Relaxed surfaces of WS4B2 (P-6)

Miller indices refer to the conventional cell with roughly a = 8.2 Å, c = 13.6 Å. A slab's termination, or an adsorbate's site, needn't be the most stable one. Unless it was free, the lattice is the bulk crystal's, which may come from another functional.

A (0001) slab (14 B, 28 S and 7 W atoms), relaxed in r2SCAN+rVV10 with the first 21 atoms held:
49
Lattice="8.194 0 0 -4.097 7.0962 0 0 0 24.8514" pbc="T T F"
S 3.517 0.673 10.547
S 5.853 2.71 10.547
S 2.921 3.714 10.547
S 0.586 1.687 10.552
S 0 4.731 10.553
S -2.929 5.746 10.552
S 2.344 6.76 10.552
S 0 0 14.074
S 2.922 1.017 14.084
S 5.853 2.022 14.084
S 0.585 3.044 14.077
S 3.516 4.057 14.084
S -1.753 5.068 14.077
S 1.168 6.081 14.077
B 4.68 0.673 14.916
B -0.583 1.688 14.915
B 2.34 2.707 14.916
B 5.271 3.717 14.916
B 0 4.731 14.915
B 2.926 5.747 14.915
B -2.344 6.757 14.915
S 3.513 0.674 7.373
S 0.585 1.689 7.373
S 5.853 2.705 7.373
S 2.924 3.716 7.373
S 0 4.731 7.374
S -2.927 5.745 7.373
S 2.341 6.758 7.373
W 0 0 8.961
W 5.27 1.015 8.961
W 2.341 2.025 8.961
W -0.584 3.042 8.962
W 4.68 4.056 8.961
W 1.755 5.07 8.962
W -1.171 6.081 8.962
B 4.681 0.674 16.641
B -0.584 1.689 16.64
B 2.34 2.705 16.641
B 5.27 3.717 16.641
B 0 4.731 16.641
B 2.926 5.746 16.64
B -2.342 6.757 16.64
S 0 0 17.477
S 2.925 1.014 17.476
S 5.853 2.026 17.476
S 0.585 3.042 17.478
S 3.513 4.056 17.476
S -1.755 5.069 17.478
S 1.17 6.082 17.478

A (0001) slab (14 B, 28 S and 7 W atoms), relaxed in r2SCAN+rVV10:
49
Lattice="8.194 0 0 -4.097 7.0962 0 0 0 26.6479" pbc="T T F"
B 0 4.731 7.224
S 2.934 0.978 7.898
S 5.88 2.052 7.898
S 3.477 4.066 7.898
B -0.548 1.686 8.115
B 2.911 5.778 8.115
B -2.362 6.728 8.115
B 4.713 0.698 8.458
B 2.345 2.666 8.458
S 0.579 3.052 8.502
B 5.233 3.732 8.458
S -1.744 5.069 8.502
S 1.164 6.072 8.502
S 0 0 8.708
S 3.508 0.677 11.728
S 0.591 1.689 11.739
S 5.854 2.7 11.728
S 2.929 3.72 11.728
S 0 4.731 11.737
S -2.929 5.74 11.739
S 2.339 6.763 11.739
W 0 0 13.324
W 5.261 1.017 13.324
W 2.347 2.031 13.324
W -0.588 3.039 13.324
W 4.682 4.048 13.324
W 1.759 5.068 13.324
W -1.171 6.086 13.324
S 3.508 0.677 14.92
S 0.591 1.689 14.909
S 5.854 2.7 14.92
S 2.929 3.72 14.92
S 0 4.731 14.911
S -2.929 5.74 14.909
S 2.339 6.763 14.909
S 0 0 17.94
S 0.579 3.052 18.146
S -1.744 5.069 18.146
S 1.164 6.072 18.146
B 4.713 0.698 18.19
B 2.345 2.666 18.19
B 5.233 3.732 18.19
B -0.548 1.686 18.533
B 2.911 5.778 18.533
B -2.362 6.728 18.533
S 2.934 0.978 18.75
S 5.88 2.052 18.75
S 3.477 4.066 18.75
B 0 4.731 19.424

A (0001) slab (14 B, 28 S and 7 W atoms), relaxed in r2SCAN+rVV10:
49
Lattice="8.194 0 0 -4.097 7.0962 0 0 0 26.6479" pbc="T T F"
B 0 4.731 7.408
S 0 0 7.679
S 2.961 0.978 8.003
S 5.867 2.075 8.003
S 3.463 4.043 8.003
B -0.571 1.667 8.298
B 2.939 5.768 8.298
B -2.368 6.758 8.298
B 4.72 0.688 8.493
B 2.333 2.664 8.493
B 5.238 3.744 8.493
S 0.57 3.022 8.586
S -1.765 5.091 8.586
S 1.195 6.079 8.586
S 3.509 0.678 11.728
S 0.591 1.683 11.737
S 5.853 2.7 11.728
S 2.929 3.719 11.728
S 0 4.731 11.741
S -2.935 5.743 11.737
S 2.344 6.766 11.737
W 0 0 13.324
W 5.263 1.016 13.324
W 2.345 2.03 13.324
W -0.586 3.035 13.324
W 4.682 4.05 13.324
W 1.762 5.071 13.324
W -1.176 6.087 13.324
S 3.509 0.678 14.92
S 0.591 1.683 14.911
S 5.853 2.7 14.92
S 2.929 3.719 14.92
S 0 4.731 14.907
S -2.935 5.743 14.911
S 2.344 6.766 14.911
S 0.57 3.022 18.062
S -1.765 5.091 18.062
S 1.195 6.079 18.062
B 4.72 0.688 18.155
B 2.333 2.664 18.155
B 5.238 3.744 18.155
B -0.571 1.667 18.35
B 2.939 5.768 18.35
B -2.368 6.758 18.35
S 2.961 0.978 18.645
S 5.867 2.075 18.645
S 3.463 4.043 18.645
S 0 0 18.969
B 0 4.731 19.24

A (10-13) slab (42 B, 84 S and 21 W atoms), relaxed in r2SCAN+rVV10 with the first 83 atoms held:
147
Lattice="8.194 0 0 4.097 25.2792 0 0 0 29.9891" pbc="T T F"
S 6.441 6.211 11.74
S 4.682 18.649 11.737
W 2.341 9.055 11.807
B 9.947 23.158 11.895
B 9.368 19.668 12.081
S 2.921 11.334 12.23
S 1.168 5.356 12.287
S 9.95 17.792 12.294
W 5.272 8.206 12.35
B 7.023 22.309 12.439
S 8.194 23.898 12.419
B 6.437 18.818 12.626
S 4.097 4.501 12.833
S 5.853 10.488 12.772
S 7.019 16.945 12.837
W 8.194 7.351 12.898
B 4.097 21.452 12.986
S 5.265 23.041 12.965
B 3.514 17.959 13.174
S 8.78 9.629 13.328
S 7.018 3.648 13.387
W 2.926 6.495 13.446
S 4.097 16.084 13.377
B 9.368 20.598 13.533
S 10.538 22.188 13.511
B 8.777 17.105 13.723
S 1.756 2.802 13.928
S 3.517 8.773 13.871
S 9.362 15.23 13.926
W 5.851 5.645 13.99
S 7.613 21.333 14.05
B 6.437 19.747 14.078
B 5.85 16.252 14.268
S 6.441 7.926 14.419
S 4.683 1.938 14.476
W 8.776 4.792 14.537
S 6.441 14.377 14.473
B 3.514 18.89 14.628
S 4.682 20.484 14.602
B 2.926 15.402 14.812
S 7.614 1.087 15.027
S 1.168 7.072 14.966
S 3.516 13.53 15.023
W 3.514 3.937 15.084
S 9.95 19.619 15.147
B 8.777 18.034 15.175
B 8.194 14.546 15.361
S 4.097 6.218 15.514
S 2.344 0.235 15.566
W 6.438 3.079 15.634
S 8.779 12.673 15.564
B 5.85 17.182 15.721
S 7.019 18.772 15.69
B 5.271 13.692 15.908
S 7.018 5.358 16.057
S 5.853 11.816 16.121
S 9.362 24.66 16.113
W 1.175 2.23 16.177
S 4.097 17.922 16.246
B 2.926 16.333 16.265
B 2.34 12.842 16.452
S 1.756 4.512 16.599
W 4.097 1.375 16.725
S 2.922 10.97 16.663
S 4.097 23.804 16.66
B 8.194 15.476 16.813
S 9.362 17.065 16.792
B 7.611 11.983 17.001
S 4.683 3.653 17.155
S 8.194 10.108 17.203
S 7.018 22.951 17.213
W 7.023 0.519 17.273
S 6.441 16.212 17.338
B 5.271 14.622 17.36
B 4.68 11.129 17.549
S 7.614 2.797 17.697
S 5.265 9.254 17.753
S 9.95 22.106 17.755
W 5.851 24.948 17.817
B 2.34 13.772 17.904
S 3.516 15.357 17.877
B 1.753 10.276 18.094
S 2.344 1.95 18.245
S 11.698 25.226 7.332
S 8.754 24.582 7.943
S 5.909 23.641 8.431
B 4.842 25.169 8.515
B 10.453 24.711 8.717
S 8.199 10.673 8.919
S 11.101 22.847 9.067
B 7.665 23.899 9.32
S 2.967 9.615 9.488
S 8.193 22.016 9.6
B 0.744 0.822 9.919
B 4.668 23.001 9.906
S 5.859 8.826 10.071
S 5.271 21.161 10.119
W 9.881 11.477 10.237
B 6.358 0.472 10.277
S 7.606 1.949 10.316
B 9.944 22.176 10.458
S 4.663 1.144 10.724
S 8.74 7.993 10.654
S 10.537 20.323 10.668
W 4.609 10.713 10.751
B 7.666 24.882 10.798
B 7.028 21.353 11.005
S 3.509 7.062 11.198
W 7.55 10.032 11.206
S 7.61 19.488 11.207
S 1.803 0.297 11.366
B 4.669 23.962 11.361
B 4.095 20.507 11.546
S 8.232 12.36 11.559
S 11.108 24.685 11.839
S 2.376 8.447 18.22
S 4.677 21.146 18.331
B 7.614 12.951 18.441
S 8.778 14.53 18.414
W 8.775 24.067 18.378
B 6.872 9.842 18.507
S 5.265 1.068 18.803
S 7.667 20.269 18.818
W 11.721 23.172 18.914
B 3.85 9.146 18.975
B 4.651 12.123 18.996
S 5.852 13.681 18.968
S 8.188 0.186 19.349
S 10.531 19.326 19.448
S 2.904 12.86 19.498
W 6.473 22.275 19.456
B 9.947 11.225 19.567
B 6.883 10.713 19.84
S 5.313 18.399 19.882
S 7.006 24.581 19.899
W 9.397 21.357 20.008
S 8.2 12.017 20.08
B 3.877 10.058 20.343
S 9.957 23.679 20.437
W 4.048 20.447 20.579
S 5.329 11.18 20.746
W 6.705 19.765 20.98
S 4.683 22.763 20.976
S 2.372 10.465 21.231
S 7.666 21.922 21.527
S 10.529 20.913 22.081
S 5.335 20.134 22.713

A (10-12) slab (42 B, 84 S and 21 W atoms), relaxed in r2SCAN+rVV10 with the first 60 atoms held:
147
Lattice="8.194 0 0 0 19.6789 0 0 0 29.6733" pbc="T T F"
B 4.097 13.057 11.946
S 1.756 9.332 11.979
B 6.437 10.402 12.104
S 2.344 13.881 12.317
S 0.586 19.001 12.286
W 7.611 1.402 12.494
S 0 3.722 12.472
B 1.174 12.325 12.648
S 7.019 8.607 12.675
B 3.514 9.667 12.809
S 7.613 13.147 13.012
S 3.517 18.273 12.992
W 2.341 0.667 13.2
S 2.921 2.985 13.172
B 6.437 11.597 13.348
S 4.097 7.867 13.372
B 0.583 8.935 13.513
S 4.682 12.421 13.719
S 6.441 17.543 13.687
S 5.853 2.26 13.868
W 5.272 19.619 13.898
S 1.168 7.136 14.078
B 3.514 10.863 14.054
B 5.85 8.205 14.214
S 1.756 11.679 14.422
S 1.168 16.811 14.39
S 0.586 1.526 14.58
W 0 18.887 14.601
S 6.441 6.406 14.779
B 0.583 10.13 14.757
B 2.926 7.477 14.913
S 7.019 10.954 15.119
S 4.097 16.078 15.092
S 3.517 0.791 15.279
W 2.926 18.154 15.305
S 3.516 5.682 15.484
B 5.85 9.4 15.459
B 0 6.744 15.618
S 4.097 10.228 15.83
S 7.018 15.349 15.801
S 6.441 0.067 15.981
W 5.851 17.426 16.005
S 0.585 4.947 16.181
B 2.926 8.673 16.158
B 5.271 6.013 16.321
S 1.168 9.493 16.532
S 1.756 14.625 16.496
W 0.582 16.695 16.706
S 1.168 19.015 16.684
S 5.853 4.215 16.894
B 0 7.939 16.862
B 2.34 5.285 17.02
S 6.441 8.763 17.233
S 4.683 13.884 17.201
W 3.514 15.963 17.409
S 4.097 18.283 17.388
S 2.922 3.489 17.591
B 5.271 7.207 17.564
B 7.611 4.549 17.725
S 3.516 8.029 17.928
S 5.529 7.639 6.934
S 3.498 16.735 6.926
S 4.613 4.637 7.324
S 1.302 7.142 7.354
S 0.605 16.032 7.678
B 4.945 16.255 7.803
W 3.42 6.554 7.865
S 2.983 13.819 7.919
S 7.637 4.09 7.969
B 2.394 15.676 8.117
W 6.272 6.034 8.319
B 6.022 15.18 8.443
S 0.002 13.012 8.539
S 2.315 3.175 8.715
B 7.719 14.887 8.734
B 4.682 14.011 8.803
W 1.336 5.291 8.964
S 5.281 12.25 9.189
S 5.301 2.397 9.449
B 1.778 13.181 9.356
S 5.561 16.875 9.506
W 4.091 4.456 9.71
S 4.614 6.841 9.831
S 2.366 11.434 9.887
B 7.032 12.499 10.032
S 8.182 1.633 10.149
B 4.616 15.295 10.065
S 2.776 15.946 10.07
S 7.651 6.143 10.273
W 7.055 3.738 10.36
S 7.614 10.734 10.58
B 1.722 14.404 10.574
B 4.097 11.832 10.725
S 8.132 15.183 10.678
S 2.923 0.857 10.859
W 1.756 2.945 11.07
S 2.318 5.309 11.087
S 4.691 10.055 11.282
B 7.025 13.72 11.262
B 1.176 11.108 11.418
S 5.843 0.099 11.567
S 5.28 14.585 11.713
W 4.694 2.19 11.773
S 5.301 4.517 11.78
S 7.614 13.094 17.905
W 6.449 15.173 18.136
S 7.014 17.509 18.113
S 0.015 2.768 18.246
B 2.342 6.494 18.246
B 4.677 3.843 18.408
S 0.59 7.323 18.625
S 2.356 12.327 18.568
W 1.184 14.424 18.816
S 1.749 16.76 18.808
S 5.286 2.044 18.92
B 7.611 5.787 18.943
B 1.754 3.102 19.112
S 5.853 6.611 19.328
S 5.26 11.441 19.312
W 4.109 13.605 19.54
S 4.673 15.959 19.533
S 2.391 1.291 19.581
B 4.651 5.093 19.628
B 6.978 2.582 19.703
S 0.05 10.774 19.946
S 2.905 5.883 20.009
W 7.034 12.848 20.221
S 7.607 15.192 20.236
B 4.104 1.755 20.428
B 1.778 4.279 20.377
B 6.861 3.918 20.658
B 1.279 0.455 20.838
S 0.019 5.183 20.768
W 1.682 12.122 20.851
S 2.354 14.423 20.924
S 7.71 1.297 20.993
B 6.425 0.168 21.414
B 3.906 3.112 21.369
S 4.73 0.187 21.475
S 5.274 4.472 21.483
W 4.669 11.312 21.534
S 5.249 13.546 21.72
S 1.516 18.764 21.764
S 2.375 3.699 22.125
S 2.643 10.466 22.13
S 0.063 12.852 22.304
S 6.171 10.178 22.504

A (11-22) slab (56 B, 112 S and 28 W atoms), relaxed in r2SCAN+rVV10 with the first 70 atoms held:
196
Lattice="14.1924 0 0 0 15.9052 0 0 0 28.7285" pbc="T T F"
B 4.731 0.881 11.885
S 8.783 7.908 12.012
S 3.044 15.767 11.954
S 3.714 11.538 12.138
S 8.113 3.678 12.195
B 1.688 2.661 12.275
W 7.096 9.573 12.33
B 7.769 0.581 12.385
S 5.746 7.608 12.511
S 6.081 15.466 12.454
S 0.673 11.231 12.649
S 11.154 3.372 12.705
B 4.731 2.36 12.774
W 4.058 9.274 12.828
B 10.813 0.277 12.892
S 2.71 7.31 13.018
S 9.118 15.17 12.962
S 11.827 10.937 13.149
S 0 3.081 13.207
B 7.769 2.059 13.273
W 1.015 8.968 13.336
B 13.853 15.883 13.388
S 13.856 7.003 13.519
S 12.164 14.86 13.462
S 3.044 2.777 13.707
S 8.783 10.635 13.651
B 10.813 1.754 13.78
W 12.166 8.67 13.833
B 2.707 15.582 13.891
S 10.81 6.71 14.016
S 1.017 14.569 13.961
S 5.746 10.335 14.15
S 6.081 2.477 14.207
B 13.853 1.457 14.277
W 9.119 8.367 14.336
B 5.747 15.279 14.393
S 7.769 6.402 14.527
S 4.057 14.262 14.471
S 9.118 2.168 14.707
S 2.71 10.028 14.651
B 2.707 1.154 14.779
W 6.08 8.066 14.837
B 8.784 14.976 14.897
S 4.731 6.098 15.021
S 7.096 13.955 14.963
S 12.164 1.871 15.215
S 13.856 9.729 15.158
B 5.747 0.853 15.282
W 3.042 7.763 15.341
B 11.827 14.676 15.397
S 1.687 5.798 15.523
S 10.14 13.656 15.466
S 10.81 9.427 15.65
S 1.017 1.567 15.707
B 8.784 0.55 15.786
W 0 7.463 15.841
B 0.673 14.376 15.896
S 12.842 5.498 16.022
S 13.177 13.355 15.966
S 4.057 1.261 16.216
S 7.769 9.12 16.161
B 11.827 0.249 16.285
W 11.154 7.163 16.34
B 3.717 14.071 16.403
S 9.806 5.199 16.529
S 2.022 13.059 16.473
S 7.096 0.97 16.719
S 4.731 8.827 16.661
W 8.112 6.857 16.848
B 0.673 15.854 16.785
S 4.391 13.281 6.475
S 1.099 13.002 6.938
S 8.909 4.752 7.093
S 7.662 10.915 7.308
S 4.075 2.683 7.456
S 12.022 12.627 7.486
S 12.225 4.424 7.605
B 5.747 3.418 7.782
S 4.599 10.44 7.946
W 5.957 12.377 7.857
S 7.124 2.187 7.96
B 8.751 3.189 8.025
S 1.25 4.104 8.136
W 2.899 12.151 8.244
S 10.154 1.962 8.446
B 3.102 3.937 8.43
S 1.65 10.156 8.406
B 11.825 2.892 8.538
B 5.743 4.775 8.588
W 0.045 11.852 8.705
S 13.193 1.593 8.944
B 8.749 4.68 8.91
S 12.886 9.846 8.914
S 7.67 13.495 8.921
S 4.064 5.398 9.076
B 0.649 2.525 9.188
W 11.237 11.492 9.248
B 3.657 2.31 9.441
B 11.827 4.347 9.396
S 9.834 9.559 9.373
S 2.03 1.262 9.491
W 8.159 11.222 9.676
S 4.609 13.14 9.652
S 7.118 5.209 9.757
B 6.763 2.049 9.91
S 6.8 9.234 9.944
S 5.065 1.047 9.974
B 0.647 3.937 10.018
S 1.645 12.853 10.114
S 10.162 4.88 10.179
B 3.658 3.828 10.342
W 5.055 10.848 10.288
B 9.806 1.766 10.391
S 8.114 0.755 10.478
S 3.715 8.88 10.479
S 12.877 12.526 10.59
S 13.195 4.601 10.724
B 6.759 3.552 10.8
W 2.01 10.536 10.79
B 12.843 1.455 10.896
S 11.15 0.447 10.968
S 0.672 8.56 10.984
S 9.837 12.23 11.027
B 9.809 3.261 11.277
S 2.025 4.283 11.271
W 13.174 10.219 11.303
B 1.693 1.151 11.424
S 0.001 0.143 11.478
S 11.815 8.257 11.48
S 6.805 11.86 11.577
S 5.059 3.962 11.718
B 12.844 2.953 11.785
W 10.127 9.921 11.78
B 6.765 13.758 16.923
S 5.054 12.765 16.982
S 6.769 4.878 17.076
S 10.142 0.691 17.202
S 1.694 8.471 17.197
B 3.705 15.557 17.276
W 5.06 6.532 17.373
B 9.784 13.514 17.387
S 3.716 4.526 17.537
S 8.15 12.479 17.539
S 13.191 0.493 17.651
S 12.85 8.176 17.705
B 12.827 13.321 17.781
B 6.72 15.274 17.793
W 2.018 6.18 17.875
S 0.653 4.155 18.121
S 11.188 12.347 18.054
S 2.015 0.085 18.218
S 9.799 7.887 18.201
B 9.788 14.993 18.266
W 13.173 5.893 18.396
B 1.608 12.897 18.366
S 14.07 12.034 18.54
S 11.82 3.866 18.567
S 6.756 7.522 18.732
B 12.83 14.826 18.651
S 5.006 15.676 18.702
W 10.127 5.601 18.868
B 4.802 12.546 18.939
S 8.793 3.527 19.127
S 2.995 11.611 19.126
S 3.676 7.227 19.234
S 8.124 15.439 19.227
B 1.609 14.391 19.263
W 7.011 5.225 19.445
S 6.102 11.295 19.541
B 7.725 12.333 19.521
S 5.716 3.289 19.592
S 11.156 14.944 19.652
W 3.965 4.932 19.833
S 0.721 6.9 19.796
B 4.732 14.055 19.813
B 11.511 13.04 19.864
B 13.251 12.909 20.134
B 7.387 13.897 20.067
S 14.081 14.682 20.13
W 1.098 4.678 20.305
S 11.815 6.63 20.295
B 2.275 12.464 20.626
S 8.996 11.378 20.741
W 11.931 4.393 20.804
S 2.94 14.237 20.751
S 8.782 6.224 20.865
B 10.722 11.95 20.866
S 2.81 3.337 21.033
W 9.554 4.08 21.226
S 5.604 5.898 21.238
S 6.042 14.349 21.198
B 13.532 11.877 21.382
S 1.138 11.596 21.803
S 12.005 11.036 21.966
S 13.942 4.542 22.128
S 10.99 3.114 22.648
